Relaxed structures from a DFT study of a vacancy of C next to interstitial H in C (Fd-3m)

They can include metastable forms and reference structures, such as a clean host or a free molecule. Learned potentials proposed many of the starting structures, and made any amorphous part.

A periodic cell (C255H, charge +1), relaxed in r2SCAN:
256
Lattice="-7.1195 7.1195 7.1195 7.1195 -7.1195 7.1195 7.1195 7.1195 -7.1195" pbc="T T T"
C 6.229 6.229 -6.23
C 7.119 5.339 -5.34
C 5.339 7.119 -5.339
C 6.228 4.449 -4.449
C 4.449 6.229 -4.45
C 7.117 3.559 -3.56
C 5.338 5.338 -3.561
C 3.559 7.118 -3.559
C 9.786 2.672 -2.668
C 4.447 4.448 -2.671
C 8.007 4.45 -2.67
C 6.228 6.228 -2.671
C 4.451 8.006 -2.669
C 2.676 9.779 -2.662
C 7.116 1.779 -1.78
C 10.674 1.783 -1.776
C 5.335 3.556 -1.784
C 8.896 3.562 -1.778
C 3.554 5.337 -1.784
C 7.117 5.339 -1.782
C 1.779 7.118 -1.779
C 5.338 7.117 -1.782
C 3.562 8.893 -1.776
C 1.785 10.66 -1.76
C 6.229 0.889 -0.89
C 9.787 0.891 -0.888
C 0.89 2.669 -0.89
C 4.447 2.668 -0.891
C 8.01 2.67 -0.889
C 2.667 4.448 -0.891
C 6.226 4.449 -0.893
C 0.888 6.229 -0.889
C 4.443 6.23 -0.895
C 8.007 6.231 -0.891
C 2.669 8.006 -0.887
C 0.893 9.78 -0.88
C 0 -0.002 0
C 7.119 0 0.002
C 10.678 0.002 0.001
C 1.778 1.777 -0.001
C 5.336 1.777 -0.002
C 8.898 1.781 0.003
C 3.554 3.556 -0.003
C 7.109 3.553 -0.007
C 1.777 5.338 0
C 5.32 5.333 -0.018
C 8.892 5.344 0
C -0.001 7.119 0.001
C 3.556 7.118 0
C 7.117 7.119 -0.008
C 1.779 8.893 0.006
C 0.002 10.678 0.001
C 2.67 -0.891 0.892
C 6.231 -0.89 0.894
C 9.789 -0.89 0.89
C 0.889 0.889 0.89
C 4.448 0.889 0.891
C 8.009 0.891 0.891
C 11.568 0.89 0.891
C -0.891 2.67 0.891
C 2.668 2.668 0.889
C 6.229 2.67 0.891
C 9.786 2.672 0.894
C 0.889 4.449 0.89
C 4.445 4.449 0.888
C 8.012 4.469 0.907
C -0.892 6.229 0.891
C 2.667 6.228 0.89
C 6.224 6.235 0.887
C 0.889 8.006 0.893
C 4.447 8.01 0.89
C -0.89 9.79 0.891
C 2.669 9.787 0.894
C 0.89 11.568 0.892
C 7.014 5.278 1.675
C 3.559 -1.78 1.782
C 7.12 -1.779 1.782
C 10.679 -1.779 1.779
C 1.779 -0.001 1.78
C 5.339 0 1.781
C 8.899 0 1.781
C 0 1.779 1.78
C 3.558 1.779 1.778
C 7.12 1.78 1.782
C 10.679 1.779 1.783
C -1.78 3.559 1.783
C 1.778 3.559 1.78
C 5.331 3.554 1.771
C 8.9 3.562 1.795
C -0.001 5.339 1.781
C 3.556 5.339 1.779
C -1.781 7.118 1.782
C 1.778 7.118 1.782
C 5.33 7.12 1.78
C -0.001 8.898 1.781
C 3.556 8.9 1.782
C 1.779 10.678 1.782
C 2.667 -2.668 2.671
C 6.228 -2.668 2.672
C 9.788 -2.67 2.669
C 0.889 -0.891 2.67
C 4.449 -0.889 2.671
C 8.009 -0.89 2.671
C -0.888 0.887 2.67
C 2.669 0.89 2.67
C 6.229 0.891 2.671
C 9.789 0.889 2.671
C -2.661 2.66 2.674
C 0.89 2.669 2.67
C 4.449 2.671 2.672
C 8.011 2.67 2.673
C -0.89 4.449 2.671
C 2.668 4.45 2.669
C 9.813 4.424 2.693
C 6.245 4.47 2.675
C -2.671 6.227 2.673
C 0.889 6.229 2.671
C 4.447 6.231 2.669
C -0.892 8.008 2.671
C 2.667 8.009 2.671
C 6.224 8.013 2.665
C -2.672 9.788 2.673
C 0.888 9.789 2.671
C 3.554 -3.555 3.563
C 7.117 -3.557 3.561
C 1.778 -1.779 3.56
C 5.338 -1.778 3.562
C 8.898 -1.78 3.56
C 0 -0.002 3.559
C 3.559 0.001 3.56
C 7.119 0.001 3.561
C -1.775 1.774 3.561
C 1.78 1.78 3.559
C 5.341 1.782 3.559
C 8.901 1.777 3.563
C -3.541 3.54 3.566
C 0.001 3.559 3.56
C 3.56 3.562 3.558
C 7.133 3.563 3.562
C -1.778 5.336 3.564
C 1.779 5.34 3.56
C 5.339 5.345 3.555
C -3.563 7.105 3.563
C -0.001 7.119 3.561
C 3.556 7.121 3.561
C -1.783 8.896 3.56
C 1.777 8.9 3.562
C 2.669 -0.889 4.45
C 9.787 -0.891 4.449
C 0.89 0.89 4.449
C 4.45 0.891 4.449
C 2.67 2.672 4.448
C 6.232 2.673 4.448
C 0.889 4.451 4.449
C 4.452 4.452 4.448
C 6.245 6.225 4.43
C -2.674 8.006 4.449
C -0.892 9.788 4.449
C 6.226 -4.446 4.451
C 4.447 -2.668 4.451
C 8.007 -2.67 4.45
C 6.228 -0.89 4.451
C 8.009 0.889 4.451
C -0.888 2.667 4.451
C -2.66 4.442 4.457
C 8.03 4.426 4.474
C -4.426 6.207 4.476
C -0.89 6.229 4.451
C 2.668 6.23 4.45
C 0.889 8.01 4.451
C 4.445 8.012 4.45
C 7.109 -5.332 5.347
C 5.335 -3.556 5.344
C 8.896 -3.561 5.338
C 3.556 -1.778 5.342
C 7.117 -1.779 5.341
C 1.779 0.001 5.337
C 5.339 0.003 5.34
C 0.001 1.78 5.338
C 3.563 1.784 5.335
C 7.121 1.779 5.341
C -1.775 3.556 5.344
C 1.782 3.564 5.336
C 5.343 3.563 5.337
C 0.001 5.34 5.341
C 3.56 5.342 5.338
C 7.133 5.338 5.337
C -5.339 7.105 5.337
C -1.78 7.117 5.341
C 1.778 7.12 5.341
C 5.331 7.129 5.346
C -3.564 8.895 5.337
C -3.541 5.334 5.36
C 6.229 -6.23 6.23
C 4.447 -4.448 6.232
C 2.667 -2.668 6.233
C 6.227 -2.669 6.232
C 4.447 -0.892 6.231
C -0.891 0.89 6.228
C 2.669 0.892 6.227
C 6.229 0.89 6.23
C -2.668 2.667 6.233
C 0.887 2.675 6.225
C 4.45 2.671 6.229
C -4.444 4.443 6.24
C -0.888 4.449 6.233
C 2.67 4.452 6.228
C 6.232 4.451 6.227
C -6.228 6.227 6.23
C -2.661 6.226 6.24
C 0.89 6.23 6.231
C 4.449 6.228 6.229
C -4.453 8.006 6.227
C 5.336 -5.337 7.123
C 3.556 -3.557 7.124
C 7.116 -3.559 7.121
C 5.337 -1.779 7.123
C 3.566 0.012 7.111
C -1.78 1.779 7.121
C 1.788 1.799 7.101
C 5.342 1.783 7.117
C -3.557 3.556 7.126
C 0.001 3.562 7.12
C 3.563 3.565 7.116
C -5.338 5.336 7.123
C -1.775 5.339 7.126
C 1.78 5.341 7.119
C 5.341 5.34 7.118
C -3.56 7.117 7.121
C 4.446 -2.668 8.013
C 2.645 -0.897 8.03
C 0.881 0.89 8.01
C 4.449 0.89 8.01
C -0.891 2.671 8.01
C 2.669 2.673 8.007
C -2.668 4.449 8.013
C 0.89 4.451 8.01
C 4.45 4.451 8.009
C 1.848 0.11 8.79
C 3.557 -1.782 8.915
C -0.002 1.789 8.9
C 3.566 1.789 8.888
C -1.781 3.562 8.902
C 1.779 3.563 8.899
C 5.339 3.56 8.897
C 2.645 0.87 9.796
C -2.677 2.676 9.789
C 0.887 2.671 9.789
H 1.25 -1.248 10.148
C -0.105 0.105 10.742
C -1.799 1.798 10.686
C 1.773 1.78 10.675
C 3.556 3.558 10.678
C 1.859 -1.857 10.757
C 0.893 0.874 11.55
C 2.667 2.667 11.568

A periodic cell (C255H, net moment 1 μB), relaxed in r2SCAN:
256
Lattice="-7.1195 7.1195 7.1195 7.1195 -7.1195 7.1195 7.1195 7.1195 -7.1195" pbc="T T T"
C 7.118 7.119 -7.118
C 6.228 6.23 -6.228
C 7.119 5.34 -5.339
C 5.338 7.119 -5.338
C 6.229 4.45 -4.449
C 4.448 6.229 -4.449
C 7.118 3.559 -3.559
C 5.338 5.339 -3.56
C 3.558 7.119 -3.559
C 9.786 2.671 -2.668
C 4.446 4.448 -2.671
C 8.008 4.45 -2.67
C 6.228 6.229 -2.67
C 4.45 8.008 -2.669
C 2.673 9.784 -2.665
C 7.118 1.779 -1.78
C 10.674 1.782 -1.777
C 5.336 3.558 -1.782
C 8.897 3.561 -1.779
C 3.554 5.338 -1.784
C 7.118 5.34 -1.781
C 1.778 7.119 -1.78
C 5.338 7.119 -1.782
C 3.561 8.896 -1.777
C 1.782 10.667 -1.765
C 6.229 0.89 -0.889
C 9.786 0.891 -0.887
C 13.345 0.89 -0.885
C 0.888 2.67 -0.887
C 4.447 2.668 -0.891
C 8.008 2.67 -0.891
C 11.566 2.671 -0.888
C 2.667 4.448 -0.892
C 6.226 4.45 -0.893
C 0.889 6.229 -0.89
C 4.442 6.229 -0.896
C 2.669 8.008 -0.888
C 0.892 9.784 -0.883
C 0.89 13.347 -0.888
C 3.56 -0.001 0.002
C 7.119 0.001 0.002
C 10.674 0.001 0.005
C 1.778 1.778 0
C 5.338 1.779 0
C 8.897 1.782 0.003
C 12.456 1.781 0.004
C -0.002 3.561 0.002
C 3.556 3.558 -0.002
C 7.116 3.556 -0.006
C 1.778 5.339 0
C 5.324 5.34 -0.014
C 0 7.119 0
C 3.556 7.119 0
C 1.779 8.896 0.004
C 5.339 8.898 0.002
C 0 10.679 0.002
C 2.67 -0.89 0.892
C 6.231 -0.89 0.893
C 9.786 -0.89 0.893
C 0.889 0.889 0.891
C 4.449 0.89 0.891
C 8.008 0.892 0.892
C 11.566 0.891 0.893
C -0.891 2.67 0.892
C 2.668 2.669 0.89
C 6.228 2.671 0.89
C 9.786 2.675 0.894
C 0.889 4.45 0.891
C 4.445 4.45 0.888
C 8.009 4.466 0.898
C -0.89 6.23 0.89
C 2.667 6.229 0.89
C 6.222 6.233 0.884
C 0.889 8.008 0.892
C 4.447 8.009 0.891
C -0.89 9.79 0.89
C 2.669 9.788 0.893
C 0.889 11.569 0.892
C 7.024 5.283 1.686
C 3.56 -1.78 1.782
C 7.12 -1.78 1.782
C 10.678 -1.78 1.781
C 1.779 0 1.781
C 5.34 0.001 1.781
C 8.898 0.001 1.782
C -0.001 1.779 1.781
C 3.558 1.779 1.78
C 7.119 1.782 1.781
C 10.678 1.781 1.783
C -1.78 3.56 1.782
C 1.779 3.559 1.78
C 5.332 3.556 1.778
C 8.899 3.567 1.79
C -0.001 5.34 1.781
C 3.556 5.34 1.78
C -1.78 7.119 1.78
C 1.778 7.119 1.781
C 5.333 7.12 1.78
C -0.001 8.899 1.781
C 3.557 8.9 1.782
C -1.78 10.68 1.78
C 1.779 10.679 1.782
C 2.667 -2.668 2.671
C 6.229 -2.671 2.671
C 0.889 -0.89 2.67
C 4.45 -0.89 2.671
C 8.009 -0.89 2.671
C -0.889 0.888 2.671
C 2.669 0.89 2.67
C 6.23 0.892 2.67
C 9.788 0.89 2.671
C -2.664 2.664 2.673
C 0.889 2.67 2.67
C 4.447 2.67 2.67
C 8.01 2.674 2.672
C -0.89 4.449 2.671
C 2.668 4.45 2.67
C 6.236 4.466 2.671
C -2.67 6.228 2.671
C 0.889 6.229 2.671
C 4.447 6.231 2.67
C -0.891 8.009 2.67
C 2.667 8.009 2.671
C 6.221 8.009 2.672
C -2.669 9.79 2.67
C 0.888 9.789 2.671
C 4.442 9.794 2.671
C 3.555 -3.556 3.561
C 7.118 -3.561 3.56
C 1.778 -1.779 3.56
C 5.339 -1.78 3.56
C 8.897 -1.781 3.559
C 0 -0.001 3.559
C 3.56 0.001 3.559
C 7.12 0.001 3.56
C -1.777 1.776 3.56
C 1.78 1.78 3.559
C 5.341 1.782 3.559
C 8.9 1.78 3.562
C -3.546 3.548 3.563
C 0 3.56 3.56
C 3.559 3.561 3.559
C 7.128 3.567 3.561
C -1.778 5.338 3.562
C 1.778 5.34 3.56
C 5.337 5.344 3.56
C -3.562 7.11 3.561
C -0.001 7.119 3.561
C 3.556 7.12 3.561
C 7.009 7.203 3.641
C -1.781 8.898 3.56
C 1.778 8.9 3.561
C 5.323 8.911 3.562
C 8.008 -2.672 4.449
C 2.669 -0.889 4.449
C 6.231 -0.89 4.448
C 9.786 -0.891 4.448
C 0.89 0.89 4.449
C 4.451 0.891 4.448
C 2.67 2.671 4.448
C 6.231 2.675 4.448
C 0.89 4.451 4.449
C 4.449 4.452 4.449
C -2.672 8.007 4.449
C -0.892 9.788 4.449
C 6.226 -4.449 4.451
C 4.448 -2.669 4.45
C 8.009 0.89 4.45
C -0.889 2.668 4.45
C -2.663 4.446 4.456
C 8.024 4.438 4.468
C -4.429 6.214 4.472
C -0.89 6.229 4.451
C 2.668 6.23 4.451
C 6.223 6.232 4.452
C 0.888 8.009 4.451
C 4.443 8.011 4.453
C 7.115 -5.335 5.348
C 5.337 -3.558 5.342
C 8.897 -3.563 5.338
C 3.559 -1.779 5.339
C 7.119 -1.78 5.34
C 1.78 0.001 5.337
C 5.343 0.001 5.336
C 0 1.78 5.338
C 3.561 1.782 5.336
C 7.121 1.781 5.34
C -1.776 3.557 5.343
C 1.779 3.563 5.337
C 5.341 3.562 5.339
C 0 5.34 5.341
C 3.557 5.341 5.341
C 7.125 5.34 5.341
C -5.34 7.11 5.339
C -1.78 7.118 5.341
C 1.778 7.12 5.341
C -3.563 8.896 5.338
C -3.543 5.337 5.358
C 5.324 7.12 5.354
C 2.667 -2.668 6.231
C 6.228 -2.669 6.231
C 0.888 -0.889 6.228
C 4.455 -0.889 6.224
C -0.891 0.889 6.229
C 2.672 0.892 6.224
C 6.23 0.891 6.228
C -2.669 2.668 6.232
C 0.89 2.675 6.224
C 4.45 2.671 6.228
C -4.445 4.446 6.238
C -0.888 4.449 6.233
C 2.669 4.451 6.229
C 6.23 4.452 6.229
C -2.662 6.227 6.239
C 0.889 6.23 6.231
C 4.442 6.23 6.236
C -4.452 8.007 6.229
C 3.557 -3.557 7.122
C 1.778 -1.775 7.118
C 5.34 -1.779 7.12
C -0.001 0 7.115
C 3.572 0.001 7.106
C 1.78 1.791 7.105
C 5.342 1.781 7.118
C -3.558 3.557 7.125
C 0.001 3.559 7.121
C 3.56 3.561 7.118
C -5.339 5.338 7.123
C -1.775 5.339 7.126
C 1.779 5.34 7.121
C 5.338 5.34 7.121
C 4.448 -2.668 8.012
C 2.67 -0.887 8.005
C 0.89 0.889 8.003
C 4.453 0.89 8.007
C -0.889 2.667 8.012
C 2.67 2.671 8.007
C -2.668 4.449 8.013
C 0.89 4.449 8.011
C 4.449 4.45 8.01
C 1.86 0.083 8.79
C 3.559 -1.779 8.906
C 0.001 1.776 8.902
C 3.567 1.785 8.897
C -1.78 3.559 8.902
C 1.779 3.558 8.899
C 2.686 -2.681 9.805
C 2.661 0.877 9.786
C 0.888 2.665 9.789
C 2.668 4.448 9.789
H 1.238 -1.199 10.139
C 1.848 -1.837 10.749
C 1.773 1.771 10.674
C 3.557 3.557 10.678
C 0.885 0.877 11.562
C 2.665 2.664 11.566

A periodic cell (C255H, charge -1, net moment 2 μB), relaxed in r2SCAN:
256
Lattice="-7.1195 7.1195 7.1195 7.1195 -7.1195 7.1195 7.1195 7.1195 -7.1195" pbc="T T T"
C 6.229 6.23 -6.23
C 7.119 5.34 -5.339
C 5.339 7.119 -5.34
C 6.229 4.45 -4.45
C 4.449 6.229 -4.45
C 7.118 3.56 -3.559
C 5.338 5.339 -3.56
C 3.559 7.119 -3.56
C 9.786 2.672 -2.668
C 4.447 4.449 -2.671
C 8.007 4.45 -2.668
C 6.229 6.229 -2.669
C 4.451 8.006 -2.669
C 2.674 9.781 -2.664
C 10.676 1.781 -1.778
C 5.337 3.559 -1.781
C 8.897 3.561 -1.778
C 3.554 5.339 -1.784
C 7.118 5.34 -1.779
C 1.778 7.119 -1.779
C 5.338 7.118 -1.78
C 3.561 8.895 -1.777
C 1.78 10.663 -1.763
C 6.228 0.889 -0.89
C 9.787 0.891 -0.888
C 0.887 2.672 -0.887
C 4.447 2.668 -0.891
C 8.006 2.667 -0.892
C 2.667 4.449 -0.891
C 6.226 4.449 -0.891
C 0.888 6.229 -0.889
C 4.442 6.228 -0.896
C 2.669 8.006 -0.887
C 0.892 9.781 -0.881
C 3.559 -0.001 0.001
C 7.119 0 0.001
C 10.676 0 0.002
C 1.778 1.779 -0.001
C 5.338 1.779 0
C 8.897 1.781 0.001
C -0.001 3.562 0.002
C 3.557 3.559 -0.001
C 7.12 3.554 -0.005
C 1.778 5.339 0
C 5.326 5.343 -0.012
C -0.002 7.119 0.001
C 3.558 7.118 0
C 1.778 8.894 0.006
C 0 10.679 0.001
C 2.669 -0.891 0.891
C 6.231 -0.89 0.893
C 9.787 -0.889 0.891
C 0.889 0.889 0.889
C 4.448 0.889 0.89
C 8.008 0.891 0.891
C 11.567 0.89 0.891
C -0.891 2.671 0.891
C 2.668 2.668 0.889
C 6.228 2.67 0.89
C 9.785 2.674 0.894
C 4.447 4.449 0.888
C 0.888 4.45 0.891
C 8 4.463 0.899
C -0.892 6.23 0.891
C 2.669 6.229 0.891
C 6.226 6.224 0.888
C 0.889 8.007 0.893
C 4.45 8.007 0.892
C -0.89 9.79 0.89
C 2.669 9.787 0.893
C 0.889 11.569 0.891
C 7.043 5.294 1.705
C 3.559 -1.779 1.781
C 7.119 -1.78 1.782
C 10.678 -1.78 1.78
C 1.778 -0.001 1.78
C 5.339 0 1.781
C 8.898 0 1.781
C -0.001 1.779 1.78
C 3.557 1.778 1.78
C 7.119 1.781 1.781
C 10.679 1.78 1.781
C -1.781 3.559 1.781
C 1.779 3.56 1.78
C 5.332 3.554 1.782
C 8.897 3.566 1.789
C -0.001 5.34 1.781
C 3.559 5.34 1.78
C 1.778 7.118 1.782
C 5.34 7.12 1.78
C -0.002 8.899 1.781
C 3.558 8.9 1.782
C -1.779 10.681 1.78
C 1.778 10.679 1.781
C 2.667 -2.668 2.672
C 6.229 -2.67 2.671
C 9.788 -2.671 2.669
C 0.889 -0.89 2.67
C 4.449 -0.889 2.671
C 8.008 -0.89 2.67
C -0.888 0.887 2.67
C 2.668 0.889 2.67
C 6.229 0.891 2.67
C 9.788 0.89 2.671
C -2.663 2.661 2.674
C 0.889 2.67 2.67
C 4.446 2.667 2.668
C 8.01 2.673 2.672
C -0.891 4.449 2.671
C 2.669 4.45 2.669
C 6.237 4.463 2.662
C 0.889 6.229 2.67
C 4.452 6.231 2.669
C -0.892 8.009 2.67
C 2.669 8.009 2.671
C -2.669 9.792 2.668
C 0.888 9.789 2.671
C 3.554 -3.556 3.56
C 7.118 -3.56 3.56
C 1.778 -1.779 3.561
C 5.338 -1.779 3.561
C 8.897 -1.78 3.559
C 0 -0.001 3.56
C 3.559 0 3.56
C 7.119 0 3.56
C -1.776 1.775 3.56
C 1.779 1.78 3.56
C 5.339 1.781 3.559
C 8.9 1.779 3.562
C -3.544 3.543 3.562
C 0 3.56 3.56
C 3.56 3.561 3.559
C 7.127 3.566 3.559
C -1.78 5.338 3.562
C 1.779 5.341 3.559
C 5.344 5.344 3.556
C -0.001 7.119 3.56
C 3.559 7.12 3.56
C -1.782 8.898 3.559
C 1.778 8.899 3.561
C 8.007 -2.671 4.45
C 6.229 -0.889 4.449
C 9.786 -0.891 4.448
C 4.45 0.891 4.449
C 2.67 2.672 4.448
C 6.232 2.674 4.447
C 0.89 4.452 4.448
C 4.452 4.453 4.447
C 2.669 6.23 4.45
C 6.237 6.238 4.437
C -2.675 8.006 4.447
C 0.888 8.008 4.449
C -0.892 9.788 4.449
C 6.226 -4.448 4.45
C 4.447 -2.668 4.451
C 2.668 -0.889 4.451
C 0.89 0.89 4.45
C 8.009 0.89 4.45
C -0.888 2.667 4.451
C -2.663 4.444 4.456
C 8.028 4.431 4.469
C -4.432 6.21 4.469
C -0.891 6.229 4.45
C 4.447 8.012 4.45
C 7.12 -5.334 5.346
C 5.337 -3.558 5.341
C 8.897 -3.561 5.339
C 3.558 -1.779 5.341
C 7.118 -1.78 5.34
C 1.778 0 5.341
C 5.34 0 5.338
C 0 1.78 5.339
C 3.56 1.781 5.338
C 7.119 1.78 5.341
C -1.776 3.557 5.343
C 1.779 3.564 5.336
C 5.341 3.562 5.338
C 0 5.34 5.34
C 3.56 5.341 5.339
C 7.127 5.34 5.334
C -1.781 7.118 5.341
C 1.779 7.12 5.34
C 5.332 7.118 5.346
C -3.564 8.897 5.338
C -0.001 8.897 5.338
C -3.544 5.338 5.357
C 6.228 -6.229 6.23
C 4.447 -4.448 6.232
C 2.665 -2.666 6.234
C 6.227 -2.669 6.232
C 0.887 -0.889 6.233
C 4.451 -0.888 6.227
C -0.889 0.888 6.231
C 2.669 0.892 6.228
C 6.229 0.89 6.229
C -2.668 2.667 6.233
C 0.891 2.676 6.223
C 4.45 2.671 6.228
C -4.445 4.444 6.238
C -0.888 4.449 6.232
C 2.67 4.451 6.228
C 6.232 4.453 6.226
C -2.663 6.226 6.238
C 0.889 6.23 6.23
C 4.446 6.231 6.232
C -4.454 8.006 6.226
C 5.338 -5.339 7.121
C 3.556 -3.557 7.123
C 1.775 -1.776 7.126
C 5.337 -1.779 7.121
C -0.001 0 7.121
C 3.564 -0.002 7.114
C -1.779 1.778 7.122
C 1.775 1.792 7.108
C 5.339 1.78 7.119
C -3.558 3.557 7.125
C 0 3.561 7.12
C 3.56 3.561 7.119
C -5.339 5.338 7.121
C -1.776 5.34 7.125
C 1.779 5.34 7.12
C 5.339 5.34 7.119
C 4.444 -2.667 8.013
C 2.656 -0.881 8.018
C 0.894 0.893 8.007
C 4.449 0.89 8.009
C -0.889 2.668 8.012
C 2.669 2.672 8.008
C -2.669 4.449 8.013
C 0.89 4.45 8.01
C 4.45 4.451 8.009
C 1.825 0.075 8.825
C 3.552 -1.779 8.909
C 5.337 -0.001 8.901
C -0.001 1.778 8.9
C 3.564 1.786 8.902
C -1.781 3.561 8.901
C 1.778 3.559 8.899
C 2.688 -2.689 9.809
C 4.445 -0.891 9.791
C -0.894 0.893 9.795
C 2.656 0.882 9.781
C -2.678 2.676 9.792
C 0.887 2.667 9.788
H 1.235 -1.236 10.136
C 3.552 -0.009 10.679
C -0.076 0.075 10.726
C -1.793 1.792 10.676
C 1.775 1.774 10.676
C 3.558 3.559 10.678
C 1.852 -1.853 10.753
C 0.88 0.881 11.557
C 2.665 2.666 11.566
C 1.778 -0.009 12.453
C 0.89 -0.891 13.346
C 0 -0.001 14.238
